Relaxed structures: C2/m Ni3Sn4(100) on Pm-3m LaB6(111)

6 cells of Ni3Sn4(100) on 4 of LaB6(111), with [001] along [1-21]; the film is strained by −2.3% and −3.2% in the plane and +2.6% along its normal. The learned potential PET-MAD placed the film on the substrate, for up to three pairs of terminations. DFT then relaxed up to 6 Å on each side of the interface, with the rest of the substrate held and the rest of the film rigid, and the same atoms of each slab alone.

The interface (120 B, 20 La, 36 Ni and 48 Sn atoms), relaxed in r2SCAN+rVV10:
224
Lattice="0 10.16 0 -11.7318 0 0 0 0 36" pbc="T T F"
B -10.923 0.465 6.526
B -6.671 0.463 6.531
B -5.057 0.465 6.526
B -0.805 0.463 6.531
B -8.796 4.149 6.528
B -2.93 4.149 6.528
B -9.604 5.543 6.531
B -7.99 5.545 6.526
B -3.738 5.543 6.531
B -2.124 5.545 6.526
B -11.729 9.229 6.528
B -5.863 9.229 6.528
La -5.873 3.385 6.936
La -0.007 3.385 6.936
La -8.806 8.465 6.936
La -2.94 8.465 6.936
B -9.66 1.197 7.257
B -7.935 1.196 7.258
B -3.794 1.197 7.257
B -2.069 1.196 7.258
B -8.798 2.686 7.253
B -2.932 2.686 7.253
B -10.868 6.276 7.258
B -6.727 6.277 7.257
B -5.002 6.276 7.258
B -0.861 6.277 7.257
B -5.865 7.766 7.253
B 0.001 7.766 7.253
B -8.799 0.692 8.74
B -2.933 0.692 8.74
B -9.668 2.196 8.737
B -7.931 2.195 8.739
B -3.802 2.196 8.737
B -2.065 2.195 8.739
B -5.866 5.772 8.74
B 0 5.772 8.74
B -10.864 7.275 8.739
B -6.735 7.276 8.737
B -4.998 7.275 8.739
B -0.869 7.276 8.737
La -8.796 5.074 9.294
La -2.93 5.074 9.294
La -11.729 10.154 9.294
La -5.863 10.154 9.294
B -10.853 2.88 9.713
B -6.747 2.88 9.714
B -4.987 2.88 9.713
B -0.881 2.88 9.714
B -5.868 4.404 9.715
B -0.002 4.404 9.715
B -9.68 7.96 9.714
B -7.92 7.96 9.713
B -3.814 7.96 9.714
B -2.054 7.96 9.713
B -8.801 9.484 9.715
B -2.935 9.484 9.715
B -5.866 2.37 11.159
B 0 2.37 11.159
B -10.851 3.895 11.159
B -6.746 3.895 11.159
B -4.985 3.895 11.159
B -0.881 3.895 11.159
B -8.799 7.45 11.159
B -2.933 7.45 11.159
B -9.679 8.975 11.159
B -7.918 8.975 11.159
B -3.814 8.975 11.159
B -2.052 8.975 11.159
La -8.799 1.693 11.637
La -2.933 1.693 11.637
La -5.866 6.773 11.637
La 0 6.773 11.637
B -5.866 1.011 12.126
B 0 1.023 12.134
B -9.688 4.574 12.13
B -7.931 4.566 12.126
B -3.801 4.566 12.125
B -2.045 4.574 12.13
B -8.799 6.093 12.122
B -2.933 6.093 12.122
B -6.745 9.65 12.124
B -4.987 9.65 12.125
B -10.851 9.658 12.143
B -0.881 9.658 12.142
B -5.867 9.116 13.547
B -10.855 0.524 13.575
B -6.747 0.495 13.562
B -4.986 0.494 13.562
B -0.878 0.524 13.575
B -8.817 4.065 13.562
B -2.915 4.064 13.562
B -9.683 5.607 13.559
B -7.93 5.565 13.556
B -3.803 5.564 13.555
B -2.05 5.607 13.558
B 0 9.172 13.589
La -5.867 3.354 14.132
La -0.001 3.427 14.123
La -8.8 8.464 14.099
La -2.933 8.463 14.101
B -9.677 1.198 14.54
B -7.925 1.191 14.514
B -3.808 1.189 14.514
B -2.057 1.196 14.54
B -8.793 2.72 14.537
B -2.941 2.718 14.536
B -6.738 6.193 14.505
B -4.995 6.193 14.505
B -10.848 6.325 14.519
B -0.884 6.325 14.517
B -5.866 7.715 14.461
B 0 7.836 14.573
B -0.001 5.733 15.885
B -6.731 7.231 15.902
B -5.001 7.231 15.902
B -8.776 0.701 15.979
B -2.958 0.7 15.981
B -9.661 2.196 15.993
B -7.899 2.21 15.961
B -3.835 2.209 15.96
B -2.073 2.195 15.992
B -5.867 5.707 15.993
B -10.842 7.303 16.027
B -0.893 7.304 16.024
La -8.849 5.14 16.517
La -2.887 5.137 16.517
La -5.868 10.049 16.457
La -0.001 0.035 16.585
B -0.003 4.355 16.733
B -7.92 7.977 16.713
B -3.813 7.976 16.715
B -8.747 9.453 16.809
B -2.987 9.453 16.816
B -10.897 2.873 16.867
B -6.724 2.88 16.934
B -5.01 2.88 16.932
B -0.838 2.873 16.864
B -9.576 8.006 16.875
B -2.157 8.005 16.876
B -5.867 4.397 17.104
Ni -0.014 6.444 17.825
Ni -0.009 3.769 18.584
Ni -7.327 3.915 18.577
Ni -4.414 3.909 18.579
Ni -8.092 8.672 18.558
Ni -3.668 8.677 18.56
Sn -5.877 1.985 19.233
Sn -9.614 2.738 19.271
Sn -2.135 2.737 19.273
Sn -5.879 7.755 19.325
Sn -10.035 7.546 19.466
Sn -1.727 7.543 19.466
Sn -0.012 0.283 20.233
Sn -7.991 0.267 20.318
Sn -3.766 0.268 20.321
Sn -7.83 5.467 20.389
Sn -3.928 5.466 20.39
Sn -0.013 5.338 20.486
Ni -7.78 2.851 21.044
Ni -3.976 2.851 21.045
Ni -0.012 2.866 21.04
Ni -7.864 7.969 21.078
Ni -3.894 7.969 21.078
Ni -0.014 7.961 21.282
Ni -9.805 1.419 21.772
Ni -5.879 1.372 21.828
Ni -1.95 1.419 21.773
Ni -5.879 6.511 21.829
Ni -9.8 6.444 21.885
Ni -1.958 6.444 21.886
Sn -5.879 4 22.341
Sn -9.744 3.951 22.401
Sn -2.012 3.95 22.402
Sn -9.794 9.089 22.41
Sn -5.879 9.075 22.354
Sn -1.964 9.088 22.411
Sn -7.829 1.733 23.52
Sn -3.929 1.733 23.52
Sn -0.012 1.73 23.496
Sn -7.826 6.827 23.541
Sn -3.932 6.827 23.541
Sn -0.013 6.81 23.631
Ni -9.789 0.344 24.431
Ni -5.879 0.344 24.431
Ni -1.968 0.344 24.431
Ni -9.789 5.424 24.431
Ni -5.879 5.424 24.431
Ni -1.968 5.424 24.431
Sn -7.834 4.073 25.346
Sn -3.923 4.073 25.346
Sn -0.013 4.073 25.346
Sn -7.834 9.153 25.346
Sn -3.923 9.153 25.346
Sn -0.013 9.153 25.346
Sn -9.791 1.768 26.503
Sn -5.88 1.768 26.503
Sn -1.969 1.768 26.503
Sn -9.791 6.848 26.503
Sn -5.88 6.848 26.503
Sn -1.969 6.848 26.503
Ni -9.789 4.348 27.006
Ni -5.879 4.348 27.006
Ni -1.968 4.348 27.006
Ni -9.789 9.428 27.006
Ni -5.879 9.428 27.006
Ni -1.968 9.428 27.006
Ni -7.835 2.872 27.745
Ni -3.925 2.872 27.745
Ni -0.014 2.872 27.745
Ni -7.835 7.952 27.745
Ni -3.925 7.952 27.745
Ni -0.014 7.952 27.745
Sn -7.837 0.396 28.561
Sn -3.927 0.396 28.561
Sn -0.016 0.396 28.561
Sn -7.837 5.476 28.561
Sn -3.927 5.476 28.561
Sn -0.016 5.476 28.561
Sn -9.79 3.263 29.525
Sn -5.88 3.263 29.525
Sn -1.969 3.263 29.525
Sn -9.79 8.343 29.525
Sn -5.88 8.343 29.525
Sn -1.969 8.343 29.525

The strained slab of C2/m Ni3Sn4(100) alone (36 Ni and 48 Sn atoms), relaxed in r2SCAN+rVV10:
84
Lattice="0 10.16 0 -11.7318 0 0 0 0 25.6" pbc="T T F"
Sn -5.886 0.769 7.002
Ni -0.021 6.574 7.546
Ni -0.022 4.029 7.666
Ni -7.269 8.912 7.772
Ni -4.503 8.912 7.772
Ni -7.098 2.591 8.212
Ni -4.681 2.592 8.216
Sn -5.886 6.927 8.218
Sn -9.605 7.671 8.241
Sn -2.168 7.67 8.241
Sn -9.731 2.651 8.31
Sn -2.045 2.654 8.311
Sn -0.02 0.333 9.257
Sn -7.904 5.241 9.396
Sn -3.867 5.242 9.398
Sn -7.817 0.404 9.482
Sn -3.954 0.404 9.483
Sn -0.019 5.406 9.656
Ni -0.02 7.999 9.949
Ni -7.833 7.945 10.127
Ni -3.938 7.944 10.127
Ni -0.02 2.879 10.156
Ni -7.913 2.889 10.369
Ni -3.858 2.889 10.37
Ni -9.827 1.384 10.833
Ni -1.943 1.384 10.833
Ni -5.885 1.46 10.909
Ni -9.782 6.52 10.882
Ni -5.885 6.473 10.858
Ni -1.989 6.52 10.882
Sn -5.886 4.007 11.415
Sn -9.837 9.067 11.371
Sn -5.885 9.075 11.389
Sn -1.935 9.067 11.371
Sn -9.838 3.983 11.502
Sn -1.932 3.982 11.502
Sn -0.019 1.682 12.568
Sn -7.827 6.816 12.575
Sn -3.943 6.816 12.575
Sn -0.019 6.848 12.602
Sn -7.847 1.719 12.663
Sn -3.922 1.719 12.663
Ni -9.795 0.336 13.488
Ni -5.884 0.336 13.488
Ni -1.973 0.336 13.488
Ni -9.795 5.416 13.488
Ni -5.884 5.416 13.488
Ni -1.973 5.416 13.488
Sn -7.839 4.066 14.403
Sn -3.929 4.066 14.403
Sn -0.018 4.066 14.403
Sn -7.839 9.146 14.403
Sn -3.929 9.146 14.403
Sn -0.018 9.146 14.403
Sn -9.796 1.761 15.56
Sn -5.885 1.761 15.56
Sn -1.975 1.761 15.56
Sn -9.796 6.841 15.56
Sn -5.885 6.841 15.56
Sn -1.975 6.841 15.56
Ni -9.795 4.341 16.063
Ni -5.884 4.341 16.063
Ni -1.973 4.341 16.063
Ni -9.795 9.421 16.063
Ni -5.884 9.421 16.063
Ni -1.973 9.421 16.063
Ni -7.841 2.865 16.802
Ni -3.93 2.865 16.802
Ni -0.019 2.865 16.802
Ni -7.841 7.945 16.802
Ni -3.93 7.945 16.802
Ni -0.019 7.945 16.802
Sn -7.843 0.389 17.619
Sn -3.932 0.389 17.619
Sn -0.021 0.389 17.619
Sn -7.843 5.468 17.619
Sn -3.932 5.468 17.619
Sn -0.021 5.468 17.619
Sn -9.795 3.255 18.582
Sn -5.885 3.255 18.582
Sn -1.974 3.255 18.582
Sn -9.795 8.335 18.582
Sn -5.885 8.335 18.582
Sn -1.974 8.335 18.582

The interface (120 B, 20 La, 36 Ni and 48 Sn atoms), relaxed in r2SCAN+rVV10:
224
Lattice="0 10.16 0 -11.7318 0 0 0 0 38.4" pbc="T T F"
B -10.923 0.465 7.668
B -6.671 0.463 7.673
B -5.057 0.465 7.668
B -0.805 0.463 7.673
B -8.796 4.149 7.67
B -2.93 4.149 7.67
B -9.604 5.543 7.673
B -7.99 5.545 7.668
B -3.738 5.543 7.673
B -2.124 5.545 7.668
B -11.729 9.229 7.67
B -5.863 9.229 7.67
La -5.873 3.385 8.079
La -0.007 3.385 8.079
La -8.806 8.465 8.079
La -2.94 8.465 8.079
B -9.66 1.197 8.4
B -7.935 1.196 8.401
B -3.794 1.197 8.4
B -2.069 1.196 8.401
B -8.798 2.686 8.396
B -2.932 2.686 8.396
B -10.868 6.276 8.401
B -6.727 6.277 8.4
B -5.002 6.276 8.401
B -0.861 6.277 8.4
B -5.865 7.766 8.396
B 0.001 7.766 8.396
B -8.799 0.692 9.882
B -2.933 0.692 9.882
B -9.668 2.196 9.879
B -7.931 2.195 9.881
B -3.802 2.196 9.879
B -2.065 2.195 9.881
B -5.866 5.772 9.882
B 0 5.772 9.882
B -10.864 7.275 9.881
B -6.735 7.276 9.879
B -4.998 7.275 9.881
B -0.869 7.276 9.879
La -8.796 5.074 10.437
La -2.93 5.074 10.437
La -11.729 10.154 10.437
La -5.863 10.154 10.437
B -10.853 2.88 10.856
B -6.747 2.88 10.856
B -4.987 2.88 10.856
B -0.881 2.88 10.856
B -5.868 4.404 10.857
B -0.002 4.404 10.857
B -9.68 7.96 10.856
B -7.92 7.96 10.856
B -3.814 7.96 10.856
B -2.054 7.96 10.856
B -8.801 9.484 10.857
B -2.935 9.484 10.857
B -5.866 2.37 12.301
B 0 2.37 12.301
B -10.851 3.895 12.301
B -6.746 3.895 12.301
B -4.985 3.895 12.301
B -0.881 3.895 12.301
B -8.799 7.45 12.301
B -2.933 7.45 12.301
B -9.679 8.975 12.301
B -7.918 8.975 12.301
B -3.814 8.975 12.301
B -2.052 8.975 12.301
La -8.799 1.693 12.779
La -2.933 1.693 12.779
La -5.866 6.773 12.779
La 0 6.773 12.779
B -11.73 1.018 13.283
B -5.869 1.023 13.268
B -9.691 4.569 13.281
B -7.931 4.569 13.266
B -3.8 4.57 13.262
B -2.039 4.569 13.278
B -8.818 6.093 13.27
B -2.912 6.093 13.267
B -10.849 9.65 13.285
B -6.749 9.663 13.264
B -4.986 9.664 13.261
B -0.88 9.65 13.283
B -10.852 0.505 14.724
B -6.748 0.507 14.711
B -4.984 0.506 14.704
B -0.876 0.505 14.721
B -8.8 4.052 14.706
B -2.932 4.051 14.699
B -9.686 5.578 14.727
B -7.929 5.583 14.688
B -3.804 5.583 14.681
B -2.044 5.579 14.725
B -11.73 9.13 14.719
B -5.865 9.142 14.68
La -5.869 3.385 15.194
La -8.8 8.461 15.219
La -2.924 8.46 15.198
La 0.001 3.386 15.303
B -6.745 6.266 15.609
B -4.987 6.265 15.599
B -5.858 7.775 15.605
B -9.685 1.182 15.711
B -7.915 1.183 15.699
B -3.815 1.181 15.681
B -2.046 1.182 15.699
B -8.778 2.7 15.681
B -2.957 2.698 15.668
B -10.845 6.254 15.738
B -0.884 6.254 15.738
B 0 7.774 15.702
B -5.861 5.744 17.015
B -8.789 0.671 17.148
B -2.945 0.668 17.126
B -9.698 2.227 17.121
B -2.037 2.226 17.109
B -6.759 7.279 17.054
B -4.964 7.271 17.054
B -7.939 2.2 17.174
B -3.801 2.192 17.157
B -11.73 5.75 17.193
B -10.855 7.294 17.174
B -0.866 7.294 17.179
La -3.086 5.027 17.513
La -5.85 9.993 17.47
La -8.65 5.045 17.555
La -0.015 10.102 17.648
B -5.858 4.382 17.934
B -7.934 8.03 17.934
B -3.779 8.034 17.901
B -6.717 2.957 18.04
B -5.025 2.954 17.998
B -0.886 2.911 18.142
B -9.637 7.991 18.136
B -2.086 8.001 18.126
B -8.765 9.461 18.122
B -2.972 9.461 18.093
B -10.86 2.91 18.151
B -11.73 4.419 18.267
Ni -1.34 4.185 19.842
Sn -1.903 1.641 19.95
Ni -10.421 4.182 19.901
Sn -6.023 6.862 19.863
Sn -9.972 1.625 19.97
Sn -5.966 1.682 20.047
Ni -5.965 4.236 19.976
Ni -9.763 9.264 19.994
Ni -2.082 9.264 19.997
Sn -9.883 6.675 20.052
Sn -2.034 6.661 20.056
Ni -5.989 9.375 20.606
Ni -7.996 0.691 21.343
Ni -3.914 0.697 21.302
Ni -7.903 5.714 21.318
Ni -4.061 5.732 21.293
Ni -0.081 0.594 21.401
Sn -3.908 3.253 21.535
Ni -0.091 5.725 21.457
Sn -8.006 3.249 21.553
Sn -0.085 8.306 21.615
Sn -7.962 8.302 21.738
Sn -3.978 8.305 21.674
Sn -0.079 3.194 21.861
Sn -9.864 0.343 23.033
Sn -2.056 0.34 23.005
Sn -5.949 0.37 22.992
Sn -5.966 5.446 22.958
Sn -2.094 5.432 23.033
Sn -9.841 5.433 23.053
Ni -0.098 1.737 23.844
Ni -7.909 1.792 23.772
Ni -4.001 1.791 23.762
Ni -7.91 6.852 23.814
Ni -4.018 6.858 23.792
Ni -0.102 6.864 23.789
Sn -9.867 3.11 24.727
Sn -5.956 3.147 24.679
Sn -2.053 3.113 24.723
Sn -9.872 8.197 24.721
Sn -5.96 8.224 24.698
Sn -2.059 8.202 24.715
Sn -7.918 0.303 25.868
Sn -4.007 0.303 25.868
Sn -0.097 0.303 25.868
Sn -7.918 5.383 25.868
Sn -4.007 5.383 25.868
Sn -0.097 5.383 25.868
Ni -7.916 2.842 26.4
Ni -4.005 2.842 26.4
Ni -0.095 2.842 26.4
Ni -7.916 7.922 26.4
Ni -4.005 7.922 26.4
Ni -0.095 7.922 26.4
Ni -9.871 4.291 27.225
Ni -5.961 4.291 27.225
Ni -2.05 4.291 27.225
Ni -9.871 9.371 27.225
Ni -5.961 9.371 27.225
Ni -2.05 9.371 27.225
Sn -9.872 1.75 27.783
Sn -5.961 1.75 27.783
Sn -2.05 1.75 27.783
Sn -9.872 6.831 27.783
Sn -5.961 6.831 27.783
Sn -2.05 6.831 27.783
Sn -7.916 3.91 29.009
Sn -4.005 3.91 29.009
Sn -0.095 3.91 29.009
Sn -7.916 8.99 29.009
Sn -4.005 8.99 29.009
Sn -0.095 8.99 29.009
Ni -9.873 0.29 29.717
Ni -5.962 0.29 29.717
Ni -2.052 0.29 29.717
Ni -9.873 5.37 29.717
Ni -5.962 5.37 29.717
Ni -2.052 5.37 29.717
Sn -7.917 1.504 30.721
Sn -4.007 1.504 30.721
Sn -0.096 1.504 30.721
Sn -7.917 6.584 30.721
Sn -4.007 6.584 30.721
Sn -0.096 6.584 30.721

The strained slab of C2/m Ni3Sn4(100) alone (36 Ni and 48 Sn atoms), relaxed in r2SCAN+rVV10:
84
Lattice="0 10.16 0 -11.7318 0 0 0 0 24" pbc="T T F"
Sn -9.85 1.718 6.558
Sn -5.94 1.718 6.556
Sn -2.029 1.718 6.557
Sn -9.85 6.798 6.557
Sn -5.94 6.799 6.556
Sn -2.029 6.799 6.557
Ni -9.851 4.304 7.295
Ni -5.94 4.304 7.294
Ni -2.029 4.304 7.294
Ni -9.85 9.384 7.294
Ni -5.94 9.384 7.295
Ni -2.029 9.384 7.295
Ni -7.895 0.667 8.048
Ni -3.985 0.667 8.048
Ni -0.074 0.667 8.048
Ni -7.895 5.747 8.047
Ni -3.985 5.747 8.047
Ni -0.074 5.747 8.048
Sn -7.895 3.186 8.425
Sn -3.984 3.186 8.425
Sn -0.074 3.187 8.425
Sn -7.895 8.266 8.425
Sn -3.985 8.266 8.425
Sn -0.074 8.266 8.425
Sn -9.851 0.429 9.707
Sn -5.94 0.429 9.706
Sn -2.03 0.429 9.707
Sn -9.851 5.509 9.706
Sn -5.94 5.509 9.706
Sn -2.03 5.509 9.707
Ni -7.896 1.812 10.575
Ni -3.985 1.812 10.575
Ni -0.075 1.812 10.575
Ni -7.896 6.892 10.575
Ni -3.985 6.892 10.575
Ni -0.075 6.892 10.575
Sn -9.851 3.189 11.437
Sn -5.941 3.189 11.437
Sn -2.03 3.189 11.437
Sn -9.851 8.269 11.437
Sn -5.941 8.27 11.437
Sn -2.03 8.269 11.437
Sn -7.898 0.354 12.618
Sn -3.987 0.354 12.618
Sn -0.076 0.354 12.618
Sn -7.898 5.434 12.618
Sn -3.987 5.434 12.618
Sn -0.076 5.434 12.618
Ni -7.896 2.894 13.15
Ni -3.985 2.894 13.15
Ni -0.075 2.894 13.15
Ni -7.896 7.974 13.15
Ni -3.985 7.974 13.15
Ni -0.075 7.974 13.15
Ni -9.851 4.343 13.975
Ni -5.941 4.343 13.975
Ni -2.03 4.343 13.975
Ni -9.851 9.423 13.975
Ni -5.941 9.423 13.975
Ni -2.03 9.423 13.975
Sn -9.852 1.802 14.534
Sn -5.941 1.802 14.534
Sn -2.031 1.802 14.534
Sn -9.852 6.882 14.534
Sn -5.941 6.882 14.534
Sn -2.031 6.882 14.534
Sn -7.896 3.962 15.76
Sn -3.985 3.962 15.76
Sn -0.075 3.962 15.76
Sn -7.896 9.042 15.76
Sn -3.985 9.042 15.76
Sn -0.075 9.042 15.76
Ni -9.853 0.342 16.468
Ni -5.942 0.342 16.468
Ni -2.032 0.342 16.468
Ni -9.853 5.422 16.468
Ni -5.942 5.422 16.468
Ni -2.032 5.422 16.468
Sn -7.897 1.556 17.471
Sn -3.987 1.556 17.471
Sn -0.076 1.556 17.471
Sn -7.897 6.636 17.471
Sn -3.987 6.636 17.471
Sn -0.076 6.636 17.471

The interface (120 B, 20 La, 36 Ni and 48 Sn atoms), relaxed in r2SCAN+rVV10:
224
Lattice="0 10.16 0 -11.7318 0 0 0 0 35.84" pbc="T T F"
B -10.923 0.465 6.522
B -6.671 0.463 6.527
B -5.057 0.465 6.522
B -0.805 0.463 6.527
B -8.796 4.149 6.524
B -2.93 4.149 6.524
B -9.604 5.543 6.527
B -7.99 5.545 6.522
B -3.738 5.543 6.527
B -2.124 5.545 6.522
B -11.729 9.229 6.524
B -5.863 9.229 6.524
La -5.873 3.385 6.933
La -0.007 3.385 6.933
La -8.806 8.465 6.933
La -2.94 8.465 6.933
B -8.798 2.686 7.25
B -2.932 2.686 7.25
B -5.865 7.766 7.25
B 0.001 7.766 7.25
B -9.66 1.197 7.254
B -7.935 1.196 7.255
B -3.794 1.197 7.254
B -2.069 1.196 7.255
B -10.868 6.276 7.255
B -6.727 6.277 7.254
B -5.002 6.276 7.255
B -0.861 6.277 7.254
B -8.799 0.692 8.736
B -2.933 0.692 8.736
B -9.668 2.196 8.733
B -7.931 2.195 8.735
B -3.802 2.196 8.733
B -2.065 2.195 8.735
B -5.866 5.772 8.736
B 0 5.772 8.736
B -10.864 7.275 8.735
B -6.735 7.276 8.733
B -4.998 7.275 8.735
B -0.869 7.276 8.733
La -8.796 5.074 9.29
La -2.93 5.074 9.29
La -11.729 10.154 9.29
La -5.863 10.154 9.29
B -10.853 2.88 9.71
B -6.747 2.88 9.71
B -4.987 2.88 9.71
B -0.881 2.88 9.71
B -5.868 4.404 9.711
B -0.002 4.404 9.711
B -9.68 7.96 9.71
B -7.92 7.96 9.71
B -3.814 7.96 9.71
B -2.054 7.96 9.71
B -8.801 9.484 9.711
B -2.935 9.484 9.711
B -5.866 2.37 11.155
B 0 2.37 11.155
B -10.851 3.895 11.155
B -6.746 3.895 11.155
B -4.985 3.895 11.155
B -0.881 3.895 11.155
B -8.799 7.45 11.155
B -2.933 7.45 11.155
B -9.679 8.975 11.155
B -7.918 8.975 11.155
B -3.814 8.975 11.155
B -2.052 8.975 11.155
La -8.799 1.693 11.633
La -2.933 1.693 11.633
La -5.866 6.773 11.633
La 0 6.773 11.633
B -5.865 1.02 12.125
B 0 1.029 12.141
B -9.677 4.563 12.121
B -7.919 4.568 12.118
B -3.813 4.568 12.118
B -2.054 4.563 12.121
B -8.795 6.09 12.118
B -2.936 6.09 12.119
B -10.849 9.67 12.122
B -6.747 9.657 12.12
B -4.985 9.657 12.12
B -0.882 9.67 12.122
B -5.866 9.134 13.545
B 0 9.143 13.529
B -10.848 0.497 13.586
B -6.743 0.5 13.566
B -4.988 0.501 13.566
B -0.883 0.497 13.586
B -8.799 4.046 13.55
B -2.932 4.046 13.55
B -9.676 5.57 13.552
B -7.923 5.568 13.558
B -3.808 5.568 13.559
B -2.055 5.57 13.552
La -11.73 3.371 14.11
La -5.865 3.375 14.076
La -8.79 8.461 14.072
La -2.94 8.462 14.074
B 0 7.768 14.424
B -8.773 2.696 14.517
B -2.956 2.696 14.517
B -6.752 6.245 14.513
B -4.979 6.244 14.515
B -10.86 6.254 14.483
B -0.871 6.254 14.483
B -5.866 7.766 14.476
B -9.658 1.153 14.57
B -7.891 1.191 14.551
B -3.839 1.192 14.551
B -2.073 1.154 14.57
B -5.867 5.747 15.946
B -10.847 7.324 15.865
B -6.75 7.281 15.916
B -4.982 7.282 15.916
B -0.885 7.324 15.865
B -8.752 0.697 16.034
B -2.978 0.697 16.035
B -9.657 2.216 15.956
B -7.888 2.236 15.982
B -3.841 2.237 15.981
B -2.073 2.216 15.956
B 0.001 5.811 15.97
La -8.842 5.091 16.439
La -2.889 5.092 16.442
La -5.865 10.036 16.386
La 0 10.081 16.572
B -9.607 8.038 16.702
B -2.125 8.036 16.703
B -10.89 2.952 16.816
B -0.839 2.952 16.816
B -5.868 4.378 16.851
B 0.001 4.411 16.86
B -7.9 8.005 16.868
B -3.831 8.005 16.867
B -8.713 9.452 16.944
B -3.017 9.452 16.945
B -6.838 3.044 17.038
B -4.891 3.047 17.036
Sn -5.853 7.139 18.539
Sn -9.62 2.088 18.629
Sn -2.101 2.085 18.63
Ni -11.726 3.492 18.765
Sn -10.026 7.275 18.79
Sn -1.678 7.274 18.787
Sn -5.858 2.002 18.895
Ni -7.827 8.643 18.909
Ni -3.88 8.644 18.91
Ni -7.744 3.57 19.133
Ni -3.972 3.569 19.137
Ni -11.72 8.768 19.646
Sn -9.778 4.809 20.113
Sn -1.938 4.81 20.112
Sn -5.857 4.88 20.248
Sn -5.855 9.762 20.212
Sn -9.679 9.963 20.235
Sn -2.03 9.961 20.238
Sn -11.723 2.172 21.205
Sn -7.849 7.251 21.247
Sn -3.863 7.251 21.247
Sn -7.776 2.172 21.38
Sn -3.935 2.172 21.382
Sn -11.722 7.212 21.533
Ni -11.723 4.671 21.821
Ni -7.837 4.691 21.846
Ni -3.876 4.692 21.849
Ni -7.78 9.765 21.899
Ni -3.931 9.766 21.9
Ni -11.721 9.786 21.986
Ni -5.856 1.037 22.735
Ni -9.761 1.066 22.661
Ni -1.95 1.065 22.662
Ni -9.742 6.101 22.716
Ni -5.858 6.138 22.657
Ni -1.969 6.101 22.718
Sn -9.803 3.574 23.24
Sn -1.909 3.574 23.241
Sn -5.856 3.61 23.282
Sn -5.856 8.638 23.258
Sn -9.711 8.668 23.277
Sn -2.001 8.668 23.277
Sn -11.722 0.747 24.44
Sn -7.811 0.747 24.44
Sn -3.901 0.747 24.44
Sn -11.722 5.827 24.44
Sn -7.811 5.827 24.44
Sn -3.901 5.827 24.44
Ni -9.766 2.126 25.291
Ni -5.856 2.126 25.291
Ni -1.945 2.126 25.291
Ni -9.766 7.206 25.291
Ni -5.856 7.206 25.291
Ni -1.945 7.206 25.291
Sn -11.722 3.497 26.178
Sn -7.811 3.497 26.178
Sn -3.901 3.497 26.178
Sn -11.722 8.577 26.178
Sn -7.811 8.577 26.178
Sn -3.901 8.577 26.178
Sn -9.768 0.781 27.462
Sn -5.857 0.781 27.462
Sn -1.946 0.781 27.462
Sn -9.768 5.861 27.462
Sn -5.857 5.861 27.462
Sn -1.946 5.861 27.462
Ni -9.768 3.289 27.823
Ni -5.857 3.289 27.823
Ni -1.947 3.289 27.823
Ni -9.768 8.369 27.823
Ni -5.857 8.369 27.823
Ni -1.947 8.369 27.823
Ni -11.721 4.728 28.553
Ni -7.811 4.728 28.553
Ni -3.9 4.728 28.553
Ni -11.721 9.808 28.553
Ni -7.811 9.808 28.553
Ni -3.9 9.808 28.553
Sn -11.725 2.241 29.351
Sn -7.814 2.241 29.351
Sn -3.904 2.241 29.351
Sn -11.725 7.321 29.351
Sn -7.814 7.321 29.351
Sn -3.904 7.321 29.351

The strained slab of C2/m Ni3Sn4(100) alone (36 Ni and 48 Sn atoms), relaxed in r2SCAN+rVV10:
84
Lattice="0 10.16 0 -11.7318 0 0 0 0 24" pbc="T T F"
Sn -9.763 2.37 6.498
Sn -5.852 2.37 6.498
Sn -1.942 2.37 6.498
Sn -9.763 7.45 6.498
Sn -5.852 7.45 6.498
Sn -1.942 7.45 6.498
Ni -11.718 3.602 7.501
Ni -7.807 3.602 7.501
Ni -3.897 3.602 7.501
Ni -11.718 8.681 7.501
Ni -7.808 8.681 7.501
Ni -3.897 8.681 7.501
Sn -9.763 0.011 8.261
Sn -5.852 0.011 8.261
Sn -1.942 0.011 8.261
Sn -9.763 5.091 8.261
Sn -5.852 5.092 8.261
Sn -1.942 5.091 8.261
Sn -11.718 2.164 9.47
Sn -7.807 2.164 9.47
Sn -3.897 2.164 9.47
Sn -11.718 7.244 9.47
Sn -7.808 7.244 9.47
Sn -3.897 7.244 9.47
Ni -11.718 4.713 9.989
Ni -7.808 4.713 9.99
Ni -3.897 4.713 9.989
Ni -11.718 9.793 9.989
Ni -7.808 9.794 9.99
Ni -3.897 9.794 9.99
Ni -9.763 1.057 10.876
Ni -5.852 1.057 10.876
Ni -1.942 1.057 10.876
Ni -9.763 6.137 10.876
Ni -5.852 6.137 10.876
Ni -1.942 6.137 10.876
Sn -9.763 3.6 11.358
Sn -5.852 3.6 11.358
Sn -1.942 3.6 11.358
Sn -9.763 8.68 11.358
Sn -5.852 8.68 11.358
Sn -1.942 8.68 11.358
Sn -11.718 0.757 12.564
Sn -7.807 0.757 12.564
Sn -3.897 0.757 12.564
Sn -11.718 5.838 12.564
Sn -7.807 5.838 12.564
Sn -3.897 5.838 12.564
Ni -9.763 2.136 13.415
Ni -5.852 2.136 13.415
Ni -1.941 2.136 13.415
Ni -9.763 7.216 13.415
Ni -5.852 7.216 13.415
Ni -1.941 7.216 13.415
Sn -11.718 3.507 14.303
Sn -7.808 3.507 14.303
Sn -3.897 3.507 14.303
Sn -11.718 8.587 14.303
Sn -7.808 8.587 14.303
Sn -3.897 8.587 14.303
Sn -9.764 0.791 15.586
Sn -5.853 0.791 15.586
Sn -1.943 0.791 15.586
Sn -9.764 5.871 15.586
Sn -5.853 5.871 15.586
Sn -1.943 5.871 15.586
Ni -9.764 3.299 15.948
Ni -5.854 3.299 15.948
Ni -1.943 3.299 15.948
Ni -9.764 8.379 15.948
Ni -5.854 8.379 15.948
Ni -1.943 8.379 15.948
Ni -11.718 4.739 16.677
Ni -7.807 4.739 16.677
Ni -3.897 4.739 16.677
Ni -11.718 9.819 16.677
Ni -7.807 9.819 16.677
Ni -3.897 9.819 16.677
Sn -11.721 2.251 17.476
Sn -7.811 2.251 17.476
Sn -3.9 2.251 17.476
Sn -11.721 7.331 17.476
Sn -7.811 7.331 17.476
Sn -3.9 7.331 17.476
